Relaxed structures: amorphous As39Sb26Se35

A learned potential made each cell by melting and quenching, and DFT then relaxed it at 0 K.

A cell of the glass, with its volume free (As38Sb26Se34), relaxed in r2SCAN+rVV10:
98
Lattice="14.1509 0 0 0 14.1509 0 0 0 14.1509" pbc="T T T"
As 4.405 7.78 0.095
Sb 2.911 11.01 0.154
Se 10.375 7.036 0.331
As 11.406 13.708 0.276
Se 1.472 0.482 0.531
As 7.973 0.548 0.64
Se 1.588 4.237 0.896
As 14.047 5.953 0.899
As 7.726 10.363 1.264
As 6.196 13.203 1.364
Sb 14.083 2.299 1.503
Sb 8.04 7.625 1.504
Sb 11.464 11.058 1.602
As 0.926 8.107 1.744
Se 10.527 2.902 1.891
Se 4.808 2.64 2.161
As 4.823 8.184 2.515
Sb 1.126 12.847 2.498
Sb 9.66 0.578 2.745
Se 4.575 10.55 2.811
As 11.53 8.537 2.93
Sb 11.823 5.798 3.147
Sb 7.883 4.317 3.175
As 2.653 7.289 3.361
Se 8.699 11.125 3.36
As 12.923 14.041 3.438
Sb 5.355 0.508 3.502
Sb 3.912 4.134 4.135
Sb 9.073 8.536 4.085
Se 2.962 13.66 4.104
Se 8.158 2.027 4.468
As 0.561 10.29 4.5
Se 6.075 5.498 4.637
Se 0.699 3.25 4.743
Se 9.664 5.558 4.72
Se 12.064 12.284 4.86
Sb 12.542 2.071 5.029
Se 13.537 6.568 4.999
As 12.718 8.845 5.09
As 2.254 8.715 5.384
Sb 4.239 10.558 5.433
Se 6.115 9.026 6.141
Se 4.153 2.552 6.205
Se 7.175 12.906 6.446
As 13.785 11.594 6.463
As 0.715 13.841 6.465
As 9.443 13.541 6.566
Sb 1.794 3.158 7.173
Se 2.381 5.696 7.246
Se 12.914 0.905 7.282
Se 10.03 9.893 7.28
As 7.704 4.1 7.441
As 9.934 3.245 7.978
Se 13.856 8.538 8.188
As 10.59 12.027 8.246
Se 8.155 6.251 8.439
Sb 7.095 11.031 8.409
As 9.266 0.964 8.537
Se 2.147 10.999 8.492
Sb 5.695 7.072 8.64
Sb 11.329 7.929 8.598
As 6.795 0.893 8.971
Sb 1.307 13.448 9.042
Se 3.452 0.826 9.057
As 6.362 3.276 9.337
Sb 1.052 6.536 9.329
Se 13.131 4.963 9.356
Se 8.947 12.14 9.989
As 5.016 11.913 10.154
As 6.814 8.84 10.309
Se 13.141 11.502 10.325
As 10.104 3.752 10.404
As 1.002 10.18 10.499
Se 13.043 1.083 10.834
Se 4.64 5.91 10.795
Se 11.131 8.864 10.993
As 4.565 9.597 11.02
Sb 10.469 1.126 11.051
Se 2.145 3.949 11.213
As 7.804 3.545 11.288
As 7.079 0.706 11.441
Sb 2.725 1.41 11.48
Sb 13.72 3.986 11.724
Sb 9.912 6.749 11.913
Se 2.102 11.93 11.93
As 6.472 12.499 12.029
As 7.562 7.857 12.398
Sb 6.347 5.484 12.618
As 5.168 1.724 12.662
Se 13.734 6.499 12.718
Sb 13.57 12.751 12.727
As 9.278 13.105 13.34
As 5.274 9.961 13.399
As 4.758 13.557 13.55
Sb 11.725 2.173 13.815
As 2.099 8.532 13.813
As 9.615 10.646 13.866
Se 13.432 10.467 14.107

A cell of the glass, with its volume free (As40Sb26Se36), relaxed in r2SCAN+rVV10:
102
Lattice="14.359 0 0 0 14.359 0 0 0 14.359" pbc="T T T"
As 6.13 7.546 0.04
Se 3.685 10.14 0.019
Se 12.078 13.649 0.05
As 13.814 2.463 0.32
As 9.549 8.725 0.312
Se 10.117 3.003 0.41
Se 14.312 9.088 0.403
As 8.374 6.562 0.617
Se 6.343 13.259 0.928
As 1.623 3.279 1.262
Sb 0.044 11.461 1.584
Sb 11.835 4.627 1.706
Se 4.406 5.013 1.668
Se 0.569 5.41 1.798
Sb 2.662 6.952 1.824
Sb 11.485 1.147 1.85
As 2.687 13.937 1.964
As 4.122 1.559 2.17
As 7.082 10.363 2.314
As 6.032 8.138 2.469
Sb 4.596 12.035 2.452
Se 12.121 10.888 2.61
Se 11.421 7.062 2.731
As 9.352 9.283 2.734
Se 9.662 13.862 2.748
Sb 6.561 0.612 2.951
As 8.207 7.053 3.094
Se 7.033 3.859 3.606
Se 1.595 10.903 3.744
Se 10.889 3.496 3.879
Sb 4.596 4.6 4.252
Se 13.714 14.009 4.302
Se 3.43 2.261 4.366
Se 2.474 7.151 4.468
Sb 1.914 13.447 4.488
Se 5.553 13.227 4.603
Sb 13.201 9.718 4.696
Sb 4.485 8.757 4.82
Sb 10.394 0.402 5.101
As 11.014 6.498 5.079
Sb 13.287 3.379 5.309
As 13.393 6.049 5.667
Se 6.156 6.997 5.798
Se 10.961 8.796 5.831
Sb 8.047 3.559 5.998
Se 8.017 0.959 6.056
Se 7.429 10.505 6.06
Sb 13.265 12.227 6.23
As 10.547 12.355 6.238
Se 1.536 3.348 6.829
As 5.674 3.889 7.317
Se 11.878 2.635 7.369
Sb 7.715 8.304 7.401
Se 0.515 8.942 7.431
As 4.106 11.955 7.388
As 3.892 9.548 7.711
Sb 6.705 12.265 7.837
Sb 5.106 1.382 8.115
As 13.277 5.905 8.11
As 1.168 1.36 8.306
Sb 10.836 4.821 8.378
As 10.116 13.516 8.42
As 12.873 8.275 8.689
As 12.541 13.907 8.841
Se 3.085 6.213 8.94
Se 6.875 4.926 9.152
As 5.743 8.69 9.162
As 1.938 9.441 9.296
Sb 1.42 3.971 9.375
As 10.175 11.232 9.403
As 12.658 11.472 9.403
As 3.637 12.805 9.638
Se 7.144 1.404 9.731
As 1.353 11.873 9.75
As 3.047 1.891 9.801
As 6.747 10.699 10.102
Se 11.207 3.583 10.604
As 5.372 4.119 10.918
Se 13.816 7.846 10.876
As 4.422 10.852 10.908
Se 9.717 7.437 11.093
As 12.171 0.284 11.21
Sb 4.185 6.527 11.221
Sb 6.607 14.084 11.608
As 0.186 0.817 11.677
Se 10.058 11.735 11.786
As 12.443 12.27 11.847
As 14.282 3.228 12.326
As 1.419 11.847 12.253
Sb 10.093 5.129 12.401
Sb 11.668 8.517 12.499
Se 6.872 4.526 12.74
Se 4.824 1.268 12.755
Sb 1.681 9.215 12.821
Se 8.599 0.744 12.919
Se 2.279 5.837 12.927
As 3.858 12.105 12.963
As 2.295 3.452 13.174
Se 12.275 6.171 13.561
Sb 7.241 10.008 14.017
As 0.024 0.105 14.101
Sb 6.831 2.237 14.109

A cell of the glass, with its volume free (As38Sb26Se34), relaxed in r2SCAN+rVV10:
98
Lattice="14.0126 0 0 0 14.0126 0 0 0 14.0126" pbc="T T T"
Se 11.11 11.552 0.306
As 5.956 2.321 0.506
Sb 11.399 4.627 0.595
Se 7.537 13.345 0.595
As 13.999 13.665 0.668
As 2.842 11.431 0.906
Se 10.295 6.97 0.997
Se 9.288 3.156 1.182
Sb 4.147 4.21 1.242
As 6.367 5.777 1.2
Sb 3.353 7.764 1.227
Se 12.356 1.33 1.254
As 4.832 10.05 1.424
As 3.807 13.685 1.379
As 1.762 0.998 1.805
Se 0.969 8.672 1.879
Sb 9.024 11.668 2.051
As 13.551 12.281 2.68
As 1.568 10.918 2.949
Se 0.845 4.011 3.445
As 6.523 4.609 3.383
As 7.073 8.343 3.365
Se 9.845 13.641 3.518
Sb 12.823 2.338 3.622
Se 3.58 6.953 3.706
As 0.765 0.055 3.939
As 5.259 9.972 3.909
As 10.766 8.538 4.046
Se 6.698 11.918 3.959
As 8.857 5.031 4.183
Se 3.891 1.617 4.255
Sb 3.421 13.05 4.327
As 5.776 6.606 4.625
Sb 7.718 1.145 4.656
As 9.792 2.837 4.922
As 11.536 6.314 4.958
As 1.952 2.751 5.213
As 13.937 6.738 5.322
As 8.598 8.559 5.32
Sb 12.044 10.497 5.472
Sb 8.765 11.222 5.717
Se 2.13 9.122 5.856
Se 6.105 3.256 6.125
Sb 2.974 4.935 6.452
As 8.315 5.541 6.615
As 13.881 8.85 6.561
Se 11.893 0.115 6.684
Sb 0.301 13.017 6.761
As 12.99 3.63 6.921
Se 3.548 12.835 6.893
Se 7.893 0.22 7.179
As 10.555 6.675 7.174
As 9.194 3.313 7.281
As 0.495 5.533 7.415
As 6.766 11.921 7.366
Se 5.547 9.185 7.515
As 1.462 1.221 7.848
Se 10.84 10.39 7.754
Sb 3.145 10.353 7.927
As 11.144 4.538 8.264
Sb 5.651 2.213 8.38
Sb 10.461 13.318 8.729
As 13.418 2.14 8.843
Se 3.592 3.954 8.809
Se 0.522 11.63 9.033
Sb 5.787 5.876 9.34
Sb 13.485 9.258 9.301
As 7.882 11.489 9.551
Se 8.08 7.503 9.714
Se 1.809 7.92 9.662
Se 2.653 0.644 9.834
Se 9.863 1.67 9.896
Se 7.202 3.784 9.866
Sb 6.291 9.352 10.073
As 0.69 3.537 10.468
As 6.791 13.359 10.778
Sb 12.879 5.532 10.863
Se 3.42 11.234 10.883
Se 12.091 12.958 10.87
Se 11.088 8.154 11.552
Sb 1.083 13.813 11.748
Se 5.082 6.211 11.885
Se 10.853 4.332 12.049
Sb 2.356 9.041 11.961
Sb 10.937 0.983 12.111
Sb 9.846 10.975 12.135
As 5.063 2.082 12.211
Se 0.068 10.231 12.178
Se 0.02 2.18 12.336
Sb 3.393 4.28 12.396
As 8.618 13.386 12.5
Sb 8.894 7.203 12.618
Sb 5.272 12.041 12.581
As 3.644 0.186 12.976
Se 0.106 6.264 13.125
Se 7.847 9.563 13.216
Sb 12.641 8.391 13.738
As 7.552 4.087 13.784

A cell of the glass, with its volume free (As40Sb26Se36), relaxed in r2SCAN+rVV10:
102
Lattice="14.3205 0 0 0 14.3205 0 0 0 14.3205" pbc="T T T"
Sb 5.821 4.141 0.015
Sb 5.814 11.844 0.047
Se 9.266 3.459 0.336
Sb 11.591 10.834 0.428
As 4.621 9.423 0.472
As 5.455 1.521 0.685
Se 2.36 10.115 1.103
As 10.562 13.674 1.142
Se 0.395 13.188 1.219
Se 3.552 4.813 1.251
Sb 8.71 1.224 1.611
Se 7.459 7.094 1.574
Se 13.684 5.663 1.906
Se 10.065 9.715 2.256
Sb 1.866 7.485 2.386
Sb 12.806 0.134 2.461
As 2.848 2.798 2.498
Sb 9.399 4.961 2.494
Se 6.659 12.465 2.47
Sb 4.487 13.769 2.992
As 0.412 2.837 3.224
Sb 5.91 6.497 3.442
Sb 12.563 7.324 3.505
Sb 9.901 12.022 3.548
Se 7.237 4.021 3.636
Se 4.055 8.459 3.558
Se 10.874 2.922 3.708
Se 12.475 12.045 3.678
Se 0.284 8.945 3.853
Se 3.211 11.928 4.402
Se 1.201 0.927 4.528
As 3.8 3.68 4.606
As 2.181 5.545 4.674
As 6.87 9.927 4.68
Se 5.714 0.753 4.902
Sb 8.789 1.969 4.87
As 0.289 4.176 5.444
As 9.259 7.466 5.379
Se 12.802 5.8 5.587
As 6.845 7.685 5.739
Se 10.318 14.293 5.726
As 8.766 10.966 5.945
Sb 4.511 10.356 5.981
As 2.419 2.369 6.249
As 11.949 9.464 6.251
As 0.392 11.743 6.295
As 9.594 5.271 6.546
Sb 3.86 0.103 6.702
Sb 3.146 6.492 7
As 12.353 11.803 7.027
As 7.194 4.869 7.051
As 9.71 9.08 7.226
Sb 1.154 9.271 7.235
As 7.485 2.451 7.323
Sb 8.373 13.423 7.308
As 11.468 2.704 7.724
As 5.812 11.718 7.932
Se 3.963 4.09 7.952
Se 0.897 5.844 8.094
Se 1.097 13.196 8.053
As 13.118 8.615 8.277
As 10.456 6.075 8.753
As 12.282 0.631 8.863
As 9.323 2.456 8.924
Se 6.022 9.52 8.865
Se 4.923 0.794 9.005
As 12.457 4.593 8.985
Se 0.912 2.23 9.191
Se 6.842 5.488 9.344
As 12.489 10.79 9.276
Se 2.032 9.856 9.608
Sb 9.842 14.261 9.834
Sb 2.314 4.671 9.985
Sb 4.446 12.733 9.998
Se 3.851 6.952 10.093
Sb 0.491 11.833 10.199
Sb 9 4.708 10.479
Sb 7.939 10.364 10.451
As 13.554 1.688 10.734
As 12.073 3.666 11.231
Se 6.777 12.618 11.186
As 0.17 6.684 11.472
Se 10.804 7.38 11.772
As 12.837 8.597 11.752
Se 5.057 3.49 11.884
Se 12.285 12.85 12.224
Se 7.061 8.757 12.301
As 3.986 7.189 12.441
As 4.007 9.647 12.376
Sb 3.962 1.298 12.74
As 13.559 4.88 12.836
Se 9.547 11.288 13.045
As 1.574 9.791 13.118
Sb 0.337 0.126 13.193
As 11.007 0.251 13.183
As 1.613 7.334 13.354
Se 1.795 2.384 13.532
Se 7.321 0.562 13.804
Se 12.772 1.709 14.099
Sb 11.66 6.292 14.159
As 13.055 8.577 14.21
As 7.863 10.042 14.216

A cell of the glass, with its volume free (As38Sb26Se34), relaxed in r2SCAN+rVV10:
98
Lattice="14.2011 0 0 0 14.2011 0 0 0 14.2011" pbc="T T T"
As 0.339 3.959 0.204
Se 12.032 8.728 0.258
Sb 9.131 5.185 0.366
As 1.936 0.25 0.692
Sb 6.383 11.485 0.672
Sb 6.451 1.845 0.98
Se 8.396 9.555 1.044
Sb 9.955 2.56 1.193
Se 4.436 3.472 1.316
Sb 1.059 8.995 1.353
Se 2.748 10.979 1.56
Sb 13.67 1.861 1.655
As 5.103 7.878 1.739
Se 10.874 12.06 1.749
As 12.215 5.293 1.878
Sb 1.713 4.938 2.307
As 11.569 9.819 2.418
Se 7.85 3.433 2.544
As 4.851 10.202 2.55
As 10.173 6.494 2.588
Se 5.921 0.014 2.687
Se 13.828 10.463 2.956
As 11.746 3.168 3.06
Sb 3.453 1.424 3.179
As 6.96 7.298 3.291
Se 13.847 6.291 3.358
Sb 9.049 12.21 3.648
Se 1.282 2.912 3.857
Se 9.6 0.458 4.343
Se 2.792 7.783 4.399
As 9.893 4.939 4.593
As 5.81 5.639 4.681
As 7.127 9.342 4.675
Se 2.609 13.654 4.84
Se 13.063 14.195 5.119
Se 10.679 11.076 5.343
As 6.79 1.942 5.395
As 4.429 2.648 5.641
Sb 1.876 9.89 5.702
Sb 9.528 8.785 5.858
Sb 11.951 6.23 5.989
As 13.429 3.994 6.117
As 4.319 7.038 6.085
Se 4.276 10.811 6.139
As 10.973 0.089 6.327
As 6.257 13.868 6.262
Sb 7.904 5.713 6.38
As 3.915 0.424 6.628
As 5.723 9.005 6.664
As 10.637 2.595 6.847
Sb 1.584 5.071 6.857
Sb 0.409 0.346 7.189
As 7.192 3.297 7.416
Se 13.116 9.783 7.64
Se 1.702 12.317 7.835
As 12.701 2.841 8.136
As 1.247 9.06 8.229
Se 8.706 9.218 8.293
Se 10.738 5.982 8.375
Se 8.757 12.777 8.384
Se 2.042 3.236 8.615
As 9.016 2.264 8.69
Sb 4.667 2.791 8.703
As 6.739 14.064 8.711
As 0.554 6.728 8.776
Se 12.798 13.827 8.988
Se 5.32 12.228 9.322
Sb 4.424 6.438 9.357
Sb 13.928 11.511 9.457
As 12.401 4.77 9.645
Se 3.864 8.975 9.786
Sb 10.7 8.796 9.902
Sb 3.36 13.784 10.098
As 8.886 4.251 10.212
As 2.076 5.839 10.544
Sb 9.753 13.302 10.724
Se 11.365 11.256 10.898
As 7.089 10.127 11.058
Se 0.961 1.561 11.371
As 10.968 3.76 11.448
Se 5.886 6.222 11.499
Sb 5.191 3.708 11.579
Se 14.193 8.599 11.745
Se 7.659 2.861 11.784
Se 2.577 11.842 11.792
Sb 2.555 8.094 11.916
As 8.859 8.517 11.867
Se 4.982 0.556 12.084
As 7.943 12.093 12.281
Se 11.04 5.813 12.672
Sb 0.065 13.837 12.833
As 5.511 9.724 12.994
As 9.698 10.455 13.21
Sb 2.456 2.495 13.454
As 13.825 10.137 13.58
Sb 3.906 13.003 13.709
Se 12.207 0.775 13.889
As 6.819 7.984 14.136

A cell of the glass, with its volume free (As40Sb26Se36), relaxed in r2SCAN+rVV10:
102
Lattice="14.3556 0 0 0 14.3556 0 0 0 14.3556" pbc="T T T"
Se 8.957 4.947 0.154
As 2.246 8.512 0.313
Sb 8.113 13.792 0.624
As 0.47 3.675 0.688
As 0.491 11.449 0.862
As 11.918 13.454 0.939
As 10.262 11.645 1.094
As 5.979 8.453 1.186
Sb 5.098 11.083 1.181
As 14.272 1.329 1.274
As 3.982 7.129 1.367
Sb 10.967 3.922 1.527
As 13.459 9.457 1.616
Sb 7.2 2.833 1.95
As 4.019 3.964 1.89
Se 10.089 8.25 1.919
As 2.071 0.507 2.111
Se 9.579 1.824 2.286
As 13.61 12.737 2.621
As 7.225 7.043 2.887
Sb 1.596 4.557 2.96
Se 6.111 0.784 3.222
Se 13.037 2.125 3.213
As 3.019 2.343 3.438
As 10.336 10.945 3.431
As 12.79 10.685 3.665
Se 13.246 6.608 3.967
Sb 3.475 7.636 4.04
As 5.415 5.794 4.175
Sb 10.814 7.269 4.286
Se 10.007 4.795 4.36
Se 9.974 13.144 4.365
Se 5.062 9.619 4.663
As 7.246 8.631 4.819
Sb 12.65 0.095 4.937
Se 1.789 10.657 4.878
Se 1.002 0.28 5.255
Sb 7.595 0.803 5.321
Sb 12.541 4.332 5.424
As 3.861 14.228 5.796
As 6.959 6.441 6.014
Sb 4.304 3.575 6.197
As 0.558 9.068 6.231
Se 1.18 4.442 6.277
Se 6.109 13.224 6.324
Se 6.89 3.046 6.507
Sb 8.788 11.376 6.489
Se 11.791 1.776 6.745
Se 11.009 10.03 6.8
Sb 1.987 12.56 6.779
Se 2.545 8.045 7.192
Sb 12.607 11.951 7.475
Sb 0.857 1.946 7.578
Se 12.274 5.738 7.643
As 3.59 1.479 7.703
As 5.452 7.152 7.845
Se 7.171 10.061 8.27
As 0.21 10.388 8.337
As 4.306 5.069 8.446
Sb 1.649 5.839 8.452
Se 9.165 7.249 8.537
Sb 9.163 1.102 8.613
Sb 10.159 4.861 8.834
Se 3.797 11.179 8.778
As 9.308 12.74 8.839
Se 0.738 13.905 9.344
Sb 5.425 13.261 9.398
As 7.098 7.237 9.755
Sb 13.367 8.418 9.813
As 5.854 3.421 9.882
Se 0.869 3.325 10.006
As 7.5 11.585 10.096
Sb 11.666 12.316 10.199
Se 11.076 1.657 10.27
Se 7.303 1.197 10.498
Sb 2.145 12.051 10.636
Sb 2.576 1.472 10.715
Se 11.333 9.774 10.675
As 7.212 5.139 11.094
Se 10.981 5.693 11.172
As 3.961 7.222 11.349
Se 0.806 9.072 11.684
Se 4.205 13.292 11.727
Se 4.362 3.278 11.759
As 5.127 9.322 11.969
Sb 9.385 2.048 12.312
Sb 12.985 4.499 12.407
As 1.842 7.111 12.67
As 5.54 5.911 12.8
Se 1.212 0.667 12.883
Se 9.63 13.855 12.85
As 6.851 8.044 13.249
As 13.109 12.103 13.52
Se 11.833 2.465 13.644
As 3.485 10.319 13.554
Se 6.715 11.92 13.745
Sb 10.226 7.186 13.867
Se 6.714 1.563 14.087
As 2.763 3.455 14.198
As 3.142 1.046 14.304
Se 12.662 6.336 14.253
As 11.748 10.096 14.261
